Relaxed structures: I4/mmm CaO2(001) on I-42m Zr3GeO8(001)

5 cells of CaO2(001) on 2 of Zr3GeO8(001), with [2-10] along [110]; the film is strained by −3.2% and −3.2% in the plane and +3.3% along its normal. The learned potential PET-MAD placed the film on the substrate, for up to three pairs of terminations. DFT then relaxed up to 6 Å on each side of the interface, with the rest of the substrate held and the rest of the film rigid, and the same atoms of each slab alone.

The interface (30 Ca, 8 Ge, 124 O and 24 Zr atoms), relaxed in r2SCAN+rVV10:
186
Lattice="5.0088 5.0088 0 -5.0088 5.0088 0 0 0 56" pbc="T T F"
O 1.334 1.342 7.487
O -1.346 3.671 7.485
O 3.663 3.671 7.485
O 1.334 6.351 7.487
Ge 2.499 2.505 8.192
Ge 2.499 7.514 8.192
Zr -0.006 5.011 8.422
Zr 5.003 5.011 8.422
O 1.418 3.585 9.154
O -1.429 6.434 9.153
O 3.58 6.434 9.153
O 1.418 8.594 9.154
O 0.961 0.966 10.089
O -0.971 4.044 10.087
O 4.038 4.044 10.087
O 0.961 5.975 10.089
Zr -0.002 2.507 10.978
Zr -2.508 5.012 10.979
Zr 2.501 5.012 10.979
Zr -0.002 7.516 10.978
O -1.531 1.532 11.909
O -3.479 3.48 11.907
O 1.53 3.48 11.907
O -1.531 6.541 11.909
O 1.069 1.069 12.671
O -1.069 3.94 12.671
O 3.94 3.94 12.671
O 1.069 6.078 12.671
Ge 0 0 13.608
Zr -2.504 2.504 13.608
Zr 2.504 2.504 13.608
Ge 0 5.009 13.608
O -1.069 1.069 14.545
O -3.94 3.94 14.545
O 1.069 3.94 14.545
O -1.069 6.078 14.545
O 1.519 1.519 15.27
O -1.519 3.49 15.27
O 3.49 3.49 15.27
O 1.519 6.528 15.27
Zr 0 2.504 16.221
Zr -2.504 5.009 16.221
Zr 2.504 5.009 16.221
Zr 0 7.513 16.221
O -0.985 0.985 17.173
O -4.023 4.023 17.173
O 0.985 4.023 17.173
O -0.985 5.994 17.173
O 1.435 1.435 17.898
O -1.435 3.573 17.898
O 3.573 3.573 17.898
O 1.435 6.444 17.898
Zr 0 0 18.835
Ge -2.504 2.504 18.835
Ge 2.504 2.504 18.835
Zr 0 5.009 18.835
O -1.435 1.435 19.772
O -3.573 3.573 19.772
O 1.435 3.573 19.772
O -1.435 6.444 19.772
O 0.986 0.986 20.497
O -0.986 4.023 20.497
O 4.023 4.023 20.497
O 0.986 5.994 20.497
Zr 0 2.504 21.448
Zr -2.504 5.009 21.448
Zr 2.504 5.009 21.448
Zr 0 7.513 21.448
O -3.49 3.501 22.407
O 1.521 3.487 22.388
O -1.519 6.528 22.389
O 3.493 6.513 22.408
O -1.065 3.893 23.129
O 1.068 6.12 23.128
O 3.92 3.923 23.152
O -3.917 6.092 23.151
Ge -5.008 5.008 24.022
Ge 0.001 5.008 23.982
Zr -2.503 2.503 24.114
Zr -2.503 7.512 24.103
O 1.14 4.014 24.891
O -1.138 6.001 24.892
O -1.033 1.085 24.961
O 1.036 8.93 24.961
O -1.486 3.426 25.855
O 3.461 3.493 25.873
O -3.458 6.522 25.873
O 1.489 6.59 25.852
Zr 2.105 4.802 26.689
Zr -2.101 5.214 26.69
Zr -0.212 2.097 26.763
Zr 0.216 7.918 26.762
O 0.721 3.67 27.556
O -0.714 6.343 27.557
O -3.597 4.274 27.674
O 3.596 5.746 27.676
O -0.587 8.413 29.548
O 0.579 1.611 29.55
O 2.501 7.515 29.619
O 1.452 4.493 29.773
O -1.461 5.528 29.771
Ca -3.529 4.497 30.124
Ca 3.521 5.524 30.126
Ca 2.5 2.506 30.626
Ca -0.496 3.518 30.618
Ca 0.487 6.502 30.609
O -0.471 8.571 31.048
O 0.462 1.448 31.05
O 2.499 7.515 31.126
O 1.605 4.576 31.269
O -1.614 5.446 31.267
O 2.501 2.508 33.127
O -0.484 3.492 33.125
O -3.524 4.509 33.126
O 3.518 5.517 33.126
O 0.477 6.533 33.125
Ca -2.508 2.508 33.838
Ca 1.512 4.522 33.846
Ca -1.518 5.503 33.847
Ca 0.496 1.49 33.924
Ca -0.503 8.534 33.92
O 2.501 2.507 34.629
O -0.504 3.509 34.629
O -3.51 4.511 34.629
O 3.503 5.513 34.629
O 0.497 6.514 34.629
O 0.495 1.506 36.54
O 1.497 4.511 36.54
O -1.508 5.513 36.54
O 2.499 7.516 36.54
O -0.507 8.518 36.54
Ca 2.5 2.509 37.296
Ca -0.505 3.511 37.296
Ca -3.51 4.512 37.296
Ca 3.502 5.514 37.296
Ca 0.497 6.516 37.296
O 0.497 1.505 38.055
O -2.508 2.507 38.055
O 1.499 4.511 38.055
O -1.506 5.513 38.055
O -0.504 8.518 38.055
O 2.499 2.508 39.966
O -0.507 3.509 39.966
O -3.512 4.511 39.966
O 3.5 5.513 39.966
O 0.495 6.515 39.966
Ca 0.497 1.507 40.722
Ca -2.509 2.509 40.722
Ca 1.498 4.512 40.722
Ca -1.507 5.514 40.722
Ca -0.505 8.519 40.722
O 2.501 2.507 41.481
O -0.504 3.509 41.481
O -3.51 4.511 41.481
O 3.503 5.513 41.481
O 0.497 6.514 41.481
O 0.495 1.506 43.392
O 1.497 4.511 43.392
O -1.508 5.513 43.392
O 2.499 7.516 43.392
O -0.507 8.518 43.392
Ca 2.498 2.51 44.132
Ca -0.507 3.512 44.132
Ca -3.513 4.514 44.132
Ca 3.5 5.515 44.132
Ca 0.494 6.517 44.132
O 0.495 1.51 44.9
O -2.51 2.511 44.9
O 1.497 4.515 44.9
O -1.508 5.517 44.9
O -0.507 8.522 44.9
O 2.499 2.499 46.843
O -0.506 3.5 46.843
O -3.512 4.502 46.843
O 3.501 5.504 46.843
O 0.495 6.506 46.843
Ca 0.497 1.499 47.545
Ca 1.499 4.504 47.545
Ca -1.506 5.506 47.545
Ca 2.501 7.509 47.545
Ca -0.505 8.511 47.545
O -0.503 3.5 48.36
O -3.508 4.502 48.36
O 3.504 5.504 48.36
O 0.499 6.506 48.36
O -2.506 7.507 48.36

The strained slab of I4/mmm CaO2(001) alone (30 Ca and 60 O atoms), relaxed in r2SCAN+rVV10:
90
Lattice="5.0088 5.0088 0 -5.0088 5.0088 0 0 0 32" pbc="T T F"
O 0.499 1.503 6.683
O 1.501 4.508 6.682
O -1.504 5.509 6.682
O 2.504 7.513 6.682
O -0.502 8.515 6.681
Ca 2.503 2.504 7.483
Ca -0.502 3.506 7.486
Ca -3.508 4.507 7.482
Ca 3.505 5.509 7.485
Ca 0.499 6.511 7.482
O 0.5 1.501 8.194
O 1.501 4.507 8.193
O -1.504 5.51 8.193
O 2.502 7.513 8.193
O -0.502 8.514 8.192
O 2.502 2.51 10.119
O -0.503 3.512 10.119
O -3.509 4.513 10.119
O 3.503 5.515 10.119
O 0.499 6.517 10.119
Ca 0.499 1.508 10.857
Ca -2.507 2.509 10.86
Ca 1.501 4.513 10.861
Ca -1.505 5.515 10.857
Ca -0.503 8.52 10.86
O 2.503 2.509 11.62
O -0.503 3.511 11.62
O -3.508 4.512 11.62
O 3.504 5.514 11.62
O 0.499 6.516 11.62
O 0.497 1.508 13.531
O -2.508 2.509 13.531
O 1.499 4.513 13.531
O -1.506 5.515 13.531
O -0.505 8.52 13.531
Ca 2.502 2.51 14.287
Ca -0.503 3.512 14.287
Ca -3.509 4.514 14.287
Ca 3.504 5.516 14.287
Ca 0.499 6.518 14.287
O 0.499 1.507 15.046
O -2.506 2.509 15.046
O 1.501 4.512 15.046
O -1.504 5.514 15.046
O -0.503 8.52 15.046
O 2.501 2.509 16.957
O -0.505 3.511 16.957
O -3.51 4.513 16.957
O 3.502 5.515 16.957
O 0.497 6.516 16.957
Ca 0.499 1.509 17.713
Ca -2.507 2.51 17.713
Ca 1.5 4.514 17.713
Ca -1.505 5.516 17.713
Ca -0.503 8.521 17.713
O 2.503 2.509 18.472
O -0.503 3.511 18.472
O -3.508 4.512 18.472
O 3.504 5.514 18.472
O 0.499 6.516 18.472
O 0.497 1.508 20.383
O -2.508 2.509 20.383
O 1.499 4.513 20.383
O -1.506 5.515 20.383
O -0.505 8.52 20.383
Ca 2.5 2.512 21.123
Ca -0.505 3.513 21.123
Ca -3.511 4.515 21.123
Ca 3.502 5.517 21.123
Ca 0.496 6.519 21.123
O 0.497 1.511 21.891
O -2.508 2.513 21.891
O 1.499 4.516 21.891
O -1.506 5.518 21.891
O -0.505 8.524 21.891
O 2.501 2.5 23.834
O -0.504 3.502 23.834
O -3.51 4.504 23.834
O 3.503 5.506 23.834
O 0.497 6.507 23.834
Ca 0.499 1.5 24.536
Ca 1.501 4.506 24.536
Ca -1.504 5.508 24.536
Ca 2.502 7.511 24.536
Ca -0.503 8.513 24.536
O -0.501 3.502 25.351
O -3.506 4.504 25.351
O 3.506 5.505 25.351
O 0.501 6.507 25.351
O -2.504 7.509 25.351
